Relaxed structures from a DFT study of TiCl4 adsorbed on hydroxylated α-Al2O3(0001), with 15.3 bridging OH per nm²

They can include metastable forms and reference structures, such as a clean host or a free molecule. Learned potentials proposed many of the starting structures, and made any amorphous part.

A slab (Al49Cl4H21O84Ti), relaxed in r2SCAN+rVV10 with the first 35 atoms held:
159
Lattice="12.5758 0 0 -6.2879 10.891 0 0 0 28" pbc="T T F"
Al 0.001 0 5
Al 8.085 1.556 5
Al 3.594 3.112 5
Al -0.897 4.668 5
Al 7.187 6.224 5
Al 2.696 7.78 5
Al -1.796 9.335 5
O 11.002 0.59 5.137
O 1.299 1.069 5.137
O 3.871 1.453 5.137
O 6.511 2.146 5.137
O 9.383 2.625 5.137
O -0.621 3.009 5.137
O 2.019 3.702 5.137
O 4.892 4.181 5.137
O 7.464 4.565 5.137
O -2.472 5.258 5.137
O 0.401 5.737 5.137
O 2.972 6.121 5.137
O 5.612 6.814 5.137
O -4.091 7.293 5.137
O -1.519 7.677 5.137
O 1.121 8.369 5.137
O 3.994 8.848 5.137
O 6.565 9.233 5.137
O -3.37 9.925 5.137
O -0.498 10.404 5.137
O 2.074 10.789 5.137
Al 5.391 1.038 6.002
Al 0.899 2.594 6.002
Al 8.984 4.149 6.002
Al 4.492 5.705 6.002
Al 0.001 7.261 6.002
Al -4.49 8.817 6.002
Al 3.594 10.373 6.002
Al 2.695 0.52 6.276
Al 10.777 2.075 6.28
Al 6.291 3.633 6.282
Al 1.798 5.189 6.282
Al -2.695 6.74 6.281
Al 5.389 8.297 6.282
Al 0.901 9.853 6.281
O 4.277 0.065 7.276
O 6.789 0.557 7.277
O 9.596 0.929 7.277
O -0.217 1.623 7.277
O 2.297 2.118 7.279
O 5.108 2.489 7.272
O 7.87 3.179 7.276
O 10.383 3.671 7.276
O 0.614 4.045 7.285
O 3.373 4.736 7.281
O 5.891 5.232 7.282
O 8.7 5.6 7.276
O -1.111 6.289 7.284
O 1.399 6.781 7.284
O 4.209 7.157 7.284
O 6.969 7.847 7.285
O -3.094 8.338 7.273
O -0.28 8.713 7.278
O 2.479 9.397 7.284
O 4.99 9.888 7.276
O -4.778 10.271 7.28
Al 3.6 3.121 8.142
Al -1.791 9.329 8.134
Al 6.274 10.887 8.14
Al 8.089 1.558 8.155
Al -0.905 4.668 8.158
Al 7.193 6.222 8.162
Al 2.698 7.777 8.163
Al 5.411 1.04 8.599
Al 0.884 2.612 8.602
Al 8.981 4.152 8.614
Al 4.5 5.717 8.624
Al 0.002 7.253 8.621
Al -4.504 8.802 8.607
Al 3.579 10.367 8.621
O 3.876 1.676 9.435
O 6.703 2.039 9.448
O -3.185 9.823 9.442
O 8.347 0.116 9.467
O 11.185 0.475 9.452
O 1.104 0.98 9.458
O 9.193 2.515 9.454
O -0.629 3.229 9.469
O 2.205 3.569 9.49
O 4.711 4.073 9.454
O 7.466 4.793 9.465
O -2.285 5.147 9.465
O 0.225 5.617 9.481
O 2.975 6.343 9.474
O 5.801 6.716 9.49
O 8.302 7.18 9.457
O -1.526 7.898 9.455
O 1.299 8.254 9.478
O 3.809 8.745 9.482
O 6.574 9.469 9.481
O -0.697 10.304 9.476
Al 2.7 0.542 10.24
Al 10.748 2.063 10.38
Al 6.308 3.634 10.401
Al 1.816 5.177 10.399
Al -2.699 6.741 10.409
Al 5.381 8.305 10.439
Al 0.897 9.851 10.425
Al 12.554 0.032 10.709
Al 8.044 1.57 10.731
Al 3.63 3.124 10.721
Al -0.917 4.681 10.729
Al 7.175 6.236 10.74
Al 2.661 7.796 10.739
Al -1.8 9.334 10.693
O 5.153 2.645 11.505
O -2.981 8.271 11.55
O 4.035 0.021 11.618
O 6.891 0.455 11.592
O 9.58 1.081 11.552
O -0.487 1.515 11.6
O 7.675 3.1 11.614
O 10.512 3.554 11.586
H 8.436 3.703 11.646
O 0.627 4.135 11.609
O 3.163 4.617 11.621
O 6.034 5.109 11.601
O 8.714 5.782 11.583
O -1.323 6.202 11.622
O 1.536 6.639 11.608
O 4.188 7.349 11.613
O 6.792 7.779 11.572
O -0.296 8.894 11.579
O 2.258 9.318 11.633
H -4.538 9.531 11.57
O 5.192 9.799 11.63
O -4.663 10.508 11.583
H 4.814 0.616 11.685
O 2.539 1.912 11.659
H 3.918 5.224 11.714
H -0.587 6.833 11.687
H 2.995 9.949 11.669
H 0.07 2.271 11.808
H 1.759 2.45 11.855
H 7.136 0.243 12.496
H 9.788 1.249 12.47
H 5.229 2.637 12.466
H -1.829 3.337 12.49
H 0.757 4.446 12.509
H 6.328 4.801 12.462
H 8.91 6.002 12.494
H 1.881 6.405 12.474
H 4.29 7.655 12.516
H 6.897 8.014 12.502
H -2.767 8.164 12.488
H -0.239 9.102 12.515
H 5.521 9.698 12.537
Ti 2.685 0.293 13.306
Cl 4.316 1.693 14.227
Cl -5.266 9.529 14.163
Cl -2.21 9.52 14.243
Cl 1.184 1.74 14.251

A slab (Al49Cl4H21O84Ti), relaxed in r2SCAN+rVV10 with the first 35 atoms held:
159
Lattice="12.5758 0 0 -6.2879 10.891 0 0 0 28" pbc="T T F"
Al 0.001 0 5
Al 8.085 1.556 5
Al 3.594 3.112 5
Al -0.897 4.668 5
Al 7.187 6.224 5
Al 2.696 7.78 5
Al -1.796 9.335 5
O 11.002 0.59 5.137
O 1.299 1.069 5.137
O 3.871 1.453 5.137
O 6.511 2.146 5.137
O 9.383 2.625 5.137
O -0.621 3.009 5.137
O 2.019 3.702 5.137
O 4.892 4.181 5.137
O 7.464 4.565 5.137
O -2.472 5.258 5.137
O 0.401 5.737 5.137
O 2.972 6.121 5.137
O 5.612 6.814 5.137
O -4.091 7.293 5.137
O -1.519 7.677 5.137
O 1.121 8.369 5.137
O 3.994 8.848 5.137
O 6.565 9.233 5.137
O -3.37 9.925 5.137
O -0.498 10.404 5.137
O 2.074 10.789 5.137
Al 5.391 1.038 6.002
Al 0.899 2.594 6.002
Al 8.984 4.149 6.002
Al 4.492 5.705 6.002
Al 0.001 7.261 6.002
Al -4.49 8.817 6.002
Al 3.594 10.373 6.002
Al 2.696 0.519 6.281
Al 10.78 2.075 6.281
Al 6.289 3.631 6.281
Al 1.797 5.187 6.281
Al -2.694 6.742 6.281
Al 5.39 8.299 6.281
Al 0.899 9.854 6.28
O 4.275 0.065 7.28
O 6.789 0.559 7.277
O 9.598 0.933 7.279
O -0.216 1.621 7.28
O 2.297 2.116 7.279
O 5.107 2.49 7.279
O 7.869 3.177 7.28
O 10.382 3.671 7.278
O 0.616 4.045 7.279
O 3.377 4.733 7.281
O 5.89 5.226 7.279
O 8.7 5.601 7.278
O -1.115 6.289 7.28
O 1.399 6.782 7.278
O 4.207 7.156 7.28
O 6.97 7.844 7.281
O -3.092 8.338 7.278
O -0.284 8.712 7.279
O 2.479 9.4 7.279
O 4.992 9.894 7.278
O -4.775 10.268 7.279
Al 0.001 -0.001 8.151
Al 8.086 1.554 8.15
Al 3.595 3.11 8.152
Al -0.897 4.666 8.15
Al 7.188 6.221 8.15
Al 2.695 7.778 8.15
Al -1.795 9.334 8.151
Al 5.387 1.038 8.611
Al 0.897 2.595 8.613
Al 8.981 4.149 8.611
Al 4.488 5.706 8.612
Al -0.003 7.261 8.611
Al -4.494 8.817 8.612
Al 3.591 10.373 8.611
O 8.36 0.12 9.464
O 11.185 0.477 9.468
O 1.111 0.964 9.464
O 3.867 1.677 9.46
O 6.697 2.033 9.464
O 9.197 2.52 9.466
O -0.624 3.231 9.461
O 2.206 3.593 9.473
O 4.702 4.078 9.471
O 7.463 4.788 9.461
O -2.289 5.145 9.468
O 0.212 5.631 9.464
O 2.97 6.339 9.469
O 5.796 6.701 9.468
O 8.298 7.187 9.467
O -1.521 7.9 9.464
O 1.305 8.258 9.465
O 3.806 8.742 9.464
O 6.563 9.455 9.464
O -3.187 9.813 9.468
O -0.685 10.3 9.467
Al 2.695 0.517 10.385
Al 10.781 2.072 10.387
Al 6.292 3.628 10.382
Al 1.793 5.184 10.392
Al -2.693 6.741 10.388
Al 5.39 8.296 10.386
Al 0.899 9.852 10.387
Al 12.554 0.019 10.723
Al 8.064 1.575 10.721
Al 3.574 3.13 10.725
Al -0.922 4.686 10.72
Al 7.165 6.243 10.722
Al 2.672 7.799 10.72
Al -1.82 9.356 10.723
O 6.94 0.443 11.611
H 4.818 0.603 11.647
O 9.605 1.098 11.568
O -0.422 1.541 11.628
O 2.44 2 11.599
H 0.332 2.155 11.646
O 5.12 2.647 11.553
O 7.663 3.096 11.628
O -2.044 3.554 11.61
O 0.621 4.209 11.56
O 6.042 5.106 11.602
O 8.706 5.766 11.568
O -1.32 6.208 11.629
O 1.54 6.669 11.596
H -0.566 6.822 11.646
O 4.212 7.324 11.565
O 6.762 7.762 11.631
O -2.943 8.222 11.611
O -0.279 8.88 11.569
O 2.271 9.318 11.629
O 5.141 9.777 11.611
O -4.769 10.433 11.567
O -2.222 10.878 11.628
H 8.416 3.71 11.651
O 3.176 4.645 11.664
H 3.927 5.266 11.661
H 7.515 8.376 11.653
H 3.025 9.933 11.651
H 7.339 0.156 12.436
H 2.816 1.72 12.437
H -1.647 3.27 12.437
H 6.433 4.813 12.429
H -2.546 7.936 12.437
H 5.538 9.491 12.437
H 9.773 1.357 12.473
H 5.306 2.853 12.468
H 0.779 4.458 12.471
H 8.873 6.022 12.474
H 1.878 6.41 12.455
H 4.366 7.596 12.469
H -0.114 9.145 12.474
H -4.597 10.688 12.473
Cl 4.85 5.923 14.534
Cl 3.773 2.476 14.67
Cl 1.297 5.197 14.73
Ti 3.326 4.54 15.222
Cl 3.421 4.582 17.389
